Relaxed surfaces of Al5P3Se3 (Cm)

Miller indices refer to the conventional cell with roughly a = 6.7 Å, b = 11.6 Å, c = 6.7 Å, beta = 109.5°. A slab's termination, or an adsorbate's site, needn't be the most stable one. Unless it was free, the lattice is the bulk crystal's, which may come from another functional.

A (110) slab (10 Al, 6 P and 6 Se atoms), relaxed in r2SCAN with the first 7 atoms held:
22
Lattice="6.7019 0 0 1.1137 6.6249 0 0 0 24.3832" pbc="T T F"
Se 6.742 4.603 10.711
Se 3.277 6.271 11.61
Al 3.348 1.754 11.861
Se 5.628 1.307 12.522
Al 6.639 3.497 12.891
P 2.219 3.064 13.475
Al 3.468 5.097 13.768
Se 1.166 4.334 6.892
P 4.522 5.944 7.79
Al 2.231 6.184 7.769
Al 4.419 1.221 8.555
P 6.658 1.22 8.768
Al 1.082 3.209 8.938
P 3.302 2.878 9.795
Al 4.493 4.937 9.88
P 5.687 4.819 14.544
Al 5.53 0.363 14.666
P 2.168 6.413 15.276
Al 2.322 1.823 15.681
Al 0.842 4.631 16.042
Se 4.522 1.484 16.424
Se 1.276 2.968 17.49

A (010) slab (10 Al, 6 P and 6 Se atoms), relaxed in r2SCAN:
22
Lattice="6.7019 0 0 2.2273 6.3319 0 0 0 23.684" pbc="T T F"
Se 7.546 5.33 6.315
P 3.416 2.501 6.858
Al 3.675 0.259 7.361
Al 1.288 3.301 7.437
Al 4.53 3.133 8.834
P 6.648 2.19 8.912
Se 4.364 5.605 8.921
P 3.307 2.416 10.828
Al 7.701 3.053 10.771
Se 7.784 5.514 10.812
Al 3.283 0.041 10.93
Al 4.397 3.207 12.754
Se 6.67 2.348 12.872
P 4.421 5.582 12.856
Al 8.814 6.219 12.913
Se 3.251 2.439 14.763
P 7.761 5.355 14.772
Al 5.643 6.299 14.85
Al 0.174 0.135 16.247
Al 4.789 3.425 16.323
P 4.529 5.666 16.826
Se 6.432 2.164 17.369

A (110) slab (10 Al, 6 P and 6 Se atoms), relaxed in r2SCAN with the first 9 atoms held:
22
Lattice="6.7019 0 0 1.1137 6.6249 0 0 0 24.1453" pbc="T T F"
P 6.698 1.069 9.906
Al 1.051 3.103 9.984
P 3.332 2.848 10.665
Al 4.462 4.914 10.888
Se 6.742 4.603 11.623
Se 3.277 6.271 12.522
Al 3.348 1.754 12.773
Se 5.628 1.307 13.434
Al 6.639 3.497 13.803
Se 4.494 2.532 6.841
Se 1.197 4.276 7.71
Al 5.52 4.368 7.7
Al 2.178 6.293 8.563
P 4.49 6.109 8.774
Al 4.564 1.568 9.064
P 2.211 3.071 14.348
Al 3.42 5.092 14.845
P 5.621 4.731 15.419
Al 5.581 0.151 15.686
Al 2.497 1.494 16.118
P 2.201 6.365 16.358
Se 4.499 1.592 17.234

A (33-1) slab (30 Al, 18 P and 18 Se atoms), relaxed in r2SCAN with the first 22 atoms held:
66
Lattice="6.7179 0 0 0.0203 18.9665 0 0 0 23.7937" pbc="T T F"
Se 4.496 5.558 10.836
Se 6.709 2.287 10.886
Al 4.433 3.143 10.886
P 2.218 8.663 10.88
Al 6.724 9.605 10.898
Al 4.615 12.594 10.888
P 4.488 14.985 10.866
Al 2.263 15.787 10.853
Se 2.193 18.202 10.881
Al 2.169 6.272 11.003
P 0.078 11.899 11.019
P 3.329 2.344 12.819
Al 1.117 3.286 12.836
Al 5.726 6.275 12.826
P 5.599 8.666 12.805
Al 3.374 9.469 12.792
Se 3.304 11.884 12.819
Se 1.122 14.935 12.824
Al 5.564 15.791 12.824
Se 5.628 18.206 12.775
Al 3.3 18.92 12.941
P 1.189 5.58 12.957
P 4.326 5.354 6.168
P 0.052 2.46 6.878
P 2.43 8.657 6.908
Se 0.109 11.834 6.9
Se 4.501 15.025 6.862
Se 2.221 18.279 6.943
Al 4.676 3.467 7.269
Al 2.705 6.358 7.287
Al 0.445 9.631 7.453
Al 2.526 15.964 7.486
Al 0.049 0.302 7.601
Al 1.089 3.15 8.846
P 3.339 2.391 8.942
Se 1.083 5.57 8.94
Al 3.345 9.452 8.892
Se 3.399 11.876 8.906
Al 5.548 15.83 8.86
Al 3.484 0.037 8.976
Se 5.627 8.537 8.961
Al 1.024 12.515 8.982
P 1.062 14.955 8.951
P 5.605 18.133 9.12
Se 0.013 11.819 14.642
P 6.659 2.352 14.727
Se 4.356 5.569 14.706
Al 4.41 3.089 14.801
Se 2.231 8.563 14.788
Al 6.641 9.401 14.81
P 4.46 15.001 14.76
Al 2.24 15.973 14.843
Al 4.454 12.645 14.853
P 2.323 18.269 14.914
Al 0.103 18.888 14.869
Al 1.456 12.875 16.203
Al 1.238 3.447 16.314
Al 3.696 9.736 16.255
Al 5.976 16.006 16.252
Al 5.772 6.459 16.365
P 5.691 8.724 16.841
P 1.26 15.052 16.818
Se 5.637 18.2 16.813
Se 3.342 2.685 16.859
P 3.457 11.926 16.857
Se 0.575 5.275 17.61

A (101) slab (30 Al, 18 P and 18 Se atoms), relaxed in r2SCAN with the first 22 atoms held:
66
Lattice="10.9464 0 0 0 11.639 0 0 0 23.8059" pbc="T T F"
Se 6.815 0 10.837
Al 2.674 1.824 10.904
Al 8.237 1.972 10.88
Se 1.431 3.925 10.909
P 6.858 3.894 10.872
Se 1.431 7.714 10.909
P 6.858 7.745 10.872
Al 8.237 9.667 10.88
Al 2.674 9.815 10.904
P 1.291 0 11.031
Al 8.29 5.819 11.013
P 4.118 1.926 12.811
Se 9.638 1.895 12.847
Al 5.497 3.847 12.818
Al 10.88 3.995 12.842
Se 4.076 5.819 12.775
Al 10.88 7.644 12.842
Al 5.497 7.792 12.818
P 4.118 9.713 12.811
Se 9.638 9.744 12.847
Al 5.55 0 12.951
P 9.497 5.819 12.969
P 7.447 0 5.857
Se 1.324 0 6.932
Se 6.843 3.758 6.886
P 1.252 3.93 6.909
P 1.252 7.709 6.909
Se 6.843 7.881 6.886
Al 7.921 1.7 7.176
Al 7.921 9.939 7.176
Al 2.405 2.087 7.547
Al 2.405 9.552 7.547
Al 2.498 5.819 7.576
Al 5.577 3.986 8.82
Al 5.577 7.653 8.82
P 9.558 1.916 8.938
Al 10.939 3.851 8.899
Se 9.513 5.819 8.882
Al 10.939 7.788 8.899
P 9.558 9.723 8.938
Se 4.231 1.855 8.986
P 4.198 5.819 9.047
Se 4.231 9.784 8.986
Al 10.932 0 9.118
Se 1.413 0 14.719
P 1.414 3.876 14.7
P 1.414 7.763 14.7
Al 8.163 1.814 14.844
Al 2.833 1.965 14.821
Se 6.907 3.97 14.816
Se 6.907 7.669 14.816
Al 2.833 9.674 14.821
Al 8.163 9.825 14.844
P 6.749 0 14.928
Al 2.761 5.819 14.884
Al 10.531 0 16.245
Al 5.031 3.907 16.286
Al 10.687 3.877 16.311
Al 5.031 7.731 16.286
Al 10.687 7.762 16.311
P 9.478 1.974 16.814
P 9.478 9.665 16.814
Se 4.009 1.943 16.863
P 3.957 5.819 16.918
Se 4.009 9.696 16.863
Se 9.99 5.819 17.408

A (13-1) slab (20 Al, 12 P and 12 Se atoms), relaxed in r2SCAN with the first 16 atoms held:
44
Lattice="7.7534 0 0 1.925 10.0632 0 0 0 26.4606" pbc="T T F"
Se 3.86 4.493 12.295
P 7.7 4.473 12.347
Se 1.854 1.092 12.383
P 5.925 1.05 12.413
P 5.757 7.844 12.37
Se 1.917 7.9 12.369
Al 3.971 0.063 13.113
Al 5.796 3.234 13.102
Al 7.705 6.709 13.117
Al 1.895 3.393 13.17
Al 3.853 6.722 13.29
P 3.832 0.008 15.513
Se 7.746 0.028 15.46
P 1.89 3.379 15.535
Se 5.803 3.434 15.534
Se 7.665 6.69 15.548
P 1.599 5.777 8.83
Al 3.762 6.262 8.919
P 7.687 2.153 9.042
Se 6.02 5.735 8.975
Se 3.785 2.246 9.067
P 3.798 8.705 9.093
Se 7.669 9.14 9.123
Al 1.877 1.132 9.83
Al 7.955 4.243 9.925
Al 1.752 7.824 9.896
Al 5.819 7.931 9.999
Al 5.736 1.344 10.085
P 3.948 6.642 15.756
Al 3.817 2.222 16.228
Al 1.912 5.675 16.258
Al 7.788 2.244 16.406
Al 7.672 9.038 16.416
Al 3.884 8.931 16.475
Al 4.28 5.244 17.988
Se 3.967 2.743 18.584
P 8.035 2.334 18.739
P 1.992 5.833 18.657
Al 5.973 1.396 18.775
Al 1.829 8.195 18.821
Se 3.933 9.097 18.844
P 7.507 9.173 18.769
Al 7.751 4.596 18.853
Se 6.002 5.999 19.375
